Relaxed structures from a DFT study of SiCl2I adsorbed on Si-terminated hexagonal MoSi2(10-11)

They can include metastable forms and reference structures, such as a clean host or a free molecule. Learned potentials proposed many of the starting structures, and made any amorphous part.

A slab (Cl2IMo18Si43), relaxed in rev-vdW-DF2 with the first 27 atoms held:
64
Lattice="10.3614 0 0 -1.1248 10.3002 0 0 0 22.5" pbc="T T F"
Si 4.466 0.665 6
Si 9.451 2.389 6.018
Si 7.545 4.098 6
Si 2.169 5.822 6.018
Si 0.262 7.532 6
Si 5.248 9.255 6.018
Si 1.502 1.751 6.596
Si 4.58 5.184 6.596
Si 7.659 8.617 6.596
Si 7.383 1.099 7.139
Mo 5.476 2.832 7.148
Si 0.1 4.532 7.139
Mo 8.555 6.265 7.148
Si 3.179 7.965 7.139
Mo 1.273 9.699 7.148
Mo 9.818 0.487 7.717
Mo 2.536 3.92 7.717
Mo 5.614 7.354 7.717
Si 3.408 1.566 8.296
Mo 8.417 3.292 8.287
Si 6.487 4.999 8.296
Mo 1.134 6.726 8.287
Si -0.796 8.433 8.296
Mo 4.213 10.159 8.287
Si 0.491 2.657 8.839
Si 3.57 6.09 8.839
Si 6.649 9.524 8.839
Si 1.389 0.365 9.364
Si 6.358 2.096 9.424
Si 4.458 3.81 9.357
Si 9.436 5.544 9.415
Si 7.541 7.234 9.37
Si 2.169 8.973 9.428
Si 8.758 1.476 10.049
Si 1.486 4.908 10.076
Si 4.57 8.348 10.084
Mo 2.354 2.539 10.521
Mo 5.418 5.989 10.466
Mo 8.499 9.418 10.469
Si 7.342 4.252 10.629
Si 0.06 7.684 10.563
Si 4.255 0.85 10.684
Mo 6.734 0.199 11.134
Mo 9.781 3.646 11.099
Mo 2.497 7.057 11.2
Mo 5.301 3.089 11.619
Mo 8.331 6.487 11.604
Mo 0.993 9.885 11.586
Si 0.211 1.298 11.837
Si 3.376 4.687 11.845
Si 6.459 8.146 11.843
Si 0.36 5.856 12.238
Si 3.391 9.249 12.284
Si 7.668 2.412 12.377
Si 1.356 3.533 12.787
Si 6.303 5.208 12.829
Si 4.573 6.87 12.813
Si 9.351 8.57 12.819
Si 7.64 10.29 12.807
Si 2.488 1.498 13.079
Si 4.595 2.296 13.865
Cl 8.11 2.808 14.442
I 4.135 10.175 14.828
Cl 4.484 3.319 15.674

A slab (Cl2IMo18Si43), relaxed in rev-vdW-DF2 with the first 27 atoms held:
64
Lattice="10.3614 0 0 -1.1248 10.3002 0 0 0 22.5" pbc="T T F"
Si 4.466 0.665 6
Si 9.451 2.389 6.018
Si 7.545 4.098 6
Si 2.169 5.822 6.018
Si 0.262 7.532 6
Si 5.248 9.255 6.018
Si 1.502 1.751 6.596
Si 4.58 5.184 6.596
Si 7.659 8.617 6.596
Si 7.383 1.099 7.139
Mo 5.476 2.832 7.148
Si 0.1 4.532 7.139
Mo 8.555 6.265 7.148
Si 3.179 7.965 7.139
Mo 1.273 9.699 7.148
Mo 9.818 0.487 7.717
Mo 2.536 3.92 7.717
Mo 5.614 7.354 7.717
Si 3.408 1.566 8.296
Mo 8.417 3.292 8.287
Si 6.487 4.999 8.296
Mo 1.134 6.726 8.287
Si -0.796 8.433 8.296
Mo 4.213 10.159 8.287
Si 0.491 2.657 8.839
Si 3.57 6.09 8.839
Si 6.649 9.524 8.839
Si 1.4 0.37 9.358
Si 6.341 2.113 9.42
Si 4.459 3.797 9.397
Si 9.442 5.533 9.42
Si 7.545 7.231 9.364
Si 2.172 8.97 9.417
Si 8.732 1.473 10.01
Si 1.487 4.903 10.082
Si 4.573 8.337 10.071
Mo 2.359 2.531 10.542
Mo 5.422 5.987 10.475
Mo 8.51 9.426 10.48
Si 7.348 4.268 10.588
Si 0.067 7.682 10.556
Si 4.264 0.837 10.699
Mo 6.732 0.194 11.106
Mo 9.777 3.638 11.135
Mo 2.5 7.048 11.179
Mo 5.346 3.077 11.647
Mo 8.332 6.499 11.601
Mo 1.002 9.869 11.586
Si 0.149 1.255 11.746
Si 3.398 4.686 11.83
Si 6.444 8.144 11.843
Si 7.744 2.361 12.19
Si 0.352 5.888 12.245
Si 3.44 9.217 12.274
Si 1.396 3.593 12.815
Si 6.338 5.232 12.817
Si 4.545 6.852 12.835
Si 9.347 8.575 12.824
Si 7.601 10.291 12.846
Si 2.21 1.447 13.079
I 4.683 2.252 14.37
Si 3.736 9.894 14.508
Cl 5.497 9.601 15.56
Cl 2.223 9.385 15.831
